Relaxed structures: Pm-3m Fe4N(100) on Pnma CaTiO3(010)

2 cells of Fe4N(100) on 1 of CaTiO3(010), with [01-1] along [001]; the film is strained by +1.6% and +0.1% in the plane and −0.9% along its normal. The learned potential PET-MAD placed the film on the substrate, for up to three pairs of terminations. DFT then relaxed up to 6 Å on each side of the interface, with the rest of the substrate held and the rest of the film rigid, and the same atoms of each slab alone.

The interface (10 Ca, 32 Fe, 8 N, 30 O and 10 Ti atoms), relaxed in r2SCAN+rVV10:
90
Lattice="5.3625 0 0 0 5.4441 0 0 0 46.08" pbc="T T F"
O 3.027 2.587 6.935
O 5.021 5.307 6.935
Ca 2.774 0.259 7.144
Ca 5.277 2.984 7.145
O 1.096 1.595 8.551
O 1.587 4.319 8.551
Ti 0.003 0.055 8.786
Ti 2.682 2.776 8.786
O 3.775 1.091 9.099
O 4.27 3.814 9.098
O 0.396 0.098 10.746
O 2.286 2.821 10.746
Ca 5.337 2.506 10.771
Ca 2.708 5.226 10.772
O 3.803 1.143 12.329
O 4.24 3.865 12.329
Ti 0 0 12.633
Ti 2.681 2.722 12.633
O 1.122 1.579 12.937
O 1.559 4.302 12.937
Ca 2.637 0.225 14.538
O 3.089 2.623 14.538
Ca 0.044 2.947 14.538
O 4.954 5.345 14.538
O 1.122 1.579 16.139
O 1.559 4.302 16.139
Ti 0 0 16.443
Ti 2.681 2.722 16.443
O 3.803 1.143 16.747
O 4.24 3.865 16.747
O 0.408 0.099 18.348
Ca 5.319 2.497 18.348
O 2.273 2.821 18.348
Ca 2.725 5.219 18.348
O 3.786 1.14 19.969
O 4.261 3.86 19.974
Ti 2.666 2.683 20.241
Ti 0.022 5.407 20.245
O 1.097 1.617 20.532
O 1.586 4.337 20.544
O 3.008 2.639 22.148
O 5.039 5.383 22.147
Ca 2.672 0.191 22.184
Ca 0.018 2.908 22.168
O 1.144 1.571 23.972
O 1.558 4.296 23.968
Ti 5.333 0.03 24.065
Ti 2.718 2.761 24.058
O 3.773 1.119 24.207
O 4.296 3.83 24.165
Fe 1.224 1.518 25.923
Fe 4.181 3.98 26.017
Fe 1.411 4.151 26.034
Fe 3.825 1.179 26.132
N 1.217 1.286 27.795
Fe 2.541 2.654 27.806
N 3.904 4 27.848
Fe 5.265 5.349 27.834
Fe 5.223 2.617 27.908
Fe 2.566 5.374 27.857
Fe 1.084 1.229 29.68
Fe 3.766 1.204 29.701
Fe 3.798 3.919 29.701
Fe 1.129 3.956 29.685
N 1.014 1.181 31.564
Fe 2.355 2.542 31.564
Fe 5.036 2.542 31.564
N 3.695 3.903 31.564
Fe 2.355 5.264 31.564
Fe 5.036 5.264 31.564
Fe 1.014 1.181 33.442
Fe 3.695 1.181 33.442
Fe 1.014 3.903 33.442
Fe 3.695 3.903 33.442
N 1.014 1.181 35.319
Fe 2.355 2.542 35.319
Fe 5.036 2.542 35.319
N 3.695 3.903 35.319
Fe 2.355 5.264 35.319
Fe 5.036 5.264 35.319
Fe 1.014 1.181 37.197
Fe 3.695 1.181 37.197
Fe 1.014 3.903 37.197
Fe 3.695 3.903 37.197
N 1.014 1.181 39.074
Fe 2.355 2.542 39.074
Fe 5.036 2.542 39.074
N 3.695 3.903 39.074
Fe 2.355 5.264 39.074
Fe 5.036 5.264 39.074

The strained slab of Pm-3m Fe4N(100) alone (32 Fe and 8 N atoms), relaxed in r2SCAN+rVV10:
40
Lattice="5.3625 0 0 0 5.4441 0 0 0 26.88" pbc="T T F"
Fe 1.347 1.294 6.802
Fe 4.028 4.016 6.802
Fe 4.029 1.337 7.173
Fe 1.347 4.059 7.173
N 1.347 1.354 8.769
Fe 0.007 2.714 8.794
Fe 2.687 2.714 8.794
N 4.029 4.076 8.769
Fe 0.006 5.436 8.795
Fe 2.689 5.436 8.795
Fe 1.347 1.37 10.638
Fe 4.029 1.371 10.644
Fe 1.347 4.093 10.644
Fe 4.028 4.093 10.638
Fe 0.006 0.012 12.501
Fe 2.688 0.012 12.501
N 1.347 1.373 12.501
Fe 0.006 2.734 12.501
Fe 2.688 2.734 12.501
N 4.028 4.095 12.501
Fe 1.347 1.373 14.379
Fe 4.028 1.373 14.379
Fe 1.347 4.095 14.379
Fe 4.028 4.095 14.379
Fe 0.006 0.012 16.256
Fe 2.688 0.012 16.256
N 1.347 1.373 16.256
Fe 0.006 2.734 16.256
Fe 2.688 2.734 16.256
N 4.028 4.095 16.256
Fe 1.347 1.373 18.134
Fe 4.028 1.373 18.134
Fe 1.347 4.095 18.134
Fe 4.028 4.095 18.134
Fe 0.006 0.012 20.011
Fe 2.688 0.012 20.011
N 1.347 1.373 20.011
Fe 0.006 2.734 20.011
Fe 2.688 2.734 20.011
N 4.028 4.095 20.011

The interface (10 Ca, 32 Fe, 8 N, 30 O and 10 Ti atoms), relaxed in r2SCAN+rVV10:
90
Lattice="5.3625 0 0 0 5.4441 0 0 0 46.08" pbc="T T F"
O 3.027 2.587 6.91
O 5.021 5.307 6.91
Ca 2.774 0.259 7.12
Ca 5.277 2.984 7.12
O 1.096 1.595 8.526
O 1.587 4.319 8.526
Ti 0.003 0.055 8.762
Ti 2.682 2.776 8.761
O 3.775 1.091 9.075
O 4.27 3.814 9.074
O 0.396 0.098 10.721
Ca 5.337 2.506 10.747
O 2.286 2.821 10.722
Ca 2.708 5.226 10.747
O 3.803 1.143 12.304
O 4.24 3.865 12.304
Ti 0 0 12.608
Ti 2.681 2.722 12.608
O 1.122 1.579 12.912
O 1.559 4.302 12.912
Ca 2.637 0.225 14.514
O 3.089 2.623 14.514
Ca 0.044 2.947 14.514
O 4.954 5.345 14.514
O 1.122 1.579 16.114
O 1.559 4.302 16.114
Ti 0 0 16.418
Ti 2.681 2.722 16.418
O 3.803 1.143 16.722
O 4.24 3.865 16.722
O 0.408 0.099 18.323
Ca 5.319 2.497 18.323
O 2.273 2.821 18.323
Ca 2.725 5.219 18.323
O 3.784 1.15 19.925
O 4.259 3.872 19.925
Ti 2.651 2.64 20.196
Ti 0.03 5.362 20.196
O 1.089 1.631 20.503
O 1.591 4.353 20.503
O 3.028 2.677 22.098
O 5.015 5.399 22.098
Ca 2.678 0.092 22.213
Ca 0.003 2.814 22.212
O 1.326 1.391 23.808
O 1.354 4.113 23.808
Ti 5.346 0.028 23.951
Ti 2.696 2.75 23.951
O 4.014 1.368 24.12
O 4.028 4.09 24.119
N 2.673 0.019 26.1
Fe 4.02 1.38 26.143
N 0.007 2.741 26.1
Fe 4.022 4.102 26.143
Fe 1.342 1.384 26.152
Fe 1.337 4.106 26.151
Fe 0.009 0.021 27.981
Fe 2.7 0.02 27.977
Fe 2.671 2.743 27.982
Fe 5.343 2.742 27.977
N 2.683 0.019 29.844
Fe 1.341 1.38 29.837
N 5.361 2.741 29.844
Fe 1.341 4.102 29.837
Fe 4.022 1.38 29.856
Fe 4.022 4.102 29.856
Fe 0 0.018 31.708
Fe 2.681 0.018 31.708
Fe 0 2.74 31.708
Fe 2.681 2.74 31.708
N 2.681 0.018 33.586
Fe 1.341 1.379 33.586
Fe 4.022 1.379 33.586
N 0 2.74 33.586
Fe 1.341 4.101 33.586
Fe 4.022 4.101 33.586
Fe 0 0.018 35.463
Fe 2.681 0.018 35.463
Fe 0 2.74 35.463
Fe 2.681 2.74 35.463
N 2.681 0.018 37.341
Fe 1.341 1.379 37.341
Fe 4.022 1.379 37.341
N 0 2.74 37.341
Fe 1.341 4.101 37.341
Fe 4.022 4.101 37.341
Fe 0 0.018 39.218
Fe 2.681 0.018 39.218
Fe 0 2.74 39.218
Fe 2.681 2.74 39.218

The strained slab of Pm-3m Fe4N(100) alone (32 Fe and 8 N atoms), relaxed in r2SCAN+rVV10:
40
Lattice="5.3625 0 0 0 5.4441 0 0 0 26.88" pbc="T T F"
N 2.598 0.005 6.832
N 5.28 2.727 6.832
Fe 1.262 1.371 7.089
Fe 3.939 4.089 7.088
Fe 3.94 1.365 7.206
Fe 1.254 4.09 7.206
Fe 2.629 0.007 8.798
Fe 5.31 2.729 8.798
Fe 5.309 0.007 8.893
Fe 2.628 2.729 8.892
N 2.662 0.014 10.657
Fe 1.323 1.376 10.663
Fe 4.004 1.375 10.653
N 5.343 2.736 10.657
Fe 1.322 4.098 10.653
Fe 4.003 4.098 10.663
Fe 2.68 0.017 12.501
Fe 5.362 0.017 12.501
Fe 2.68 2.739 12.501
Fe 5.362 2.739 12.501
N 2.68 0.017 14.379
Fe 1.34 1.378 14.379
Fe 4.021 1.378 14.379
N 5.362 2.739 14.379
Fe 1.34 4.1 14.379
Fe 4.021 4.1 14.379
Fe 2.68 0.017 16.256
Fe 5.362 0.017 16.256
Fe 2.68 2.739 16.256
Fe 5.362 2.739 16.256
N 2.68 0.017 18.134
Fe 1.34 1.378 18.134
Fe 4.021 1.378 18.134
N 5.362 2.739 18.134
Fe 1.34 4.1 18.134
Fe 4.021 4.1 18.134
Fe 2.68 0.017 20.011
Fe 5.362 0.017 20.011
Fe 2.68 2.739 20.011
Fe 5.362 2.739 20.011
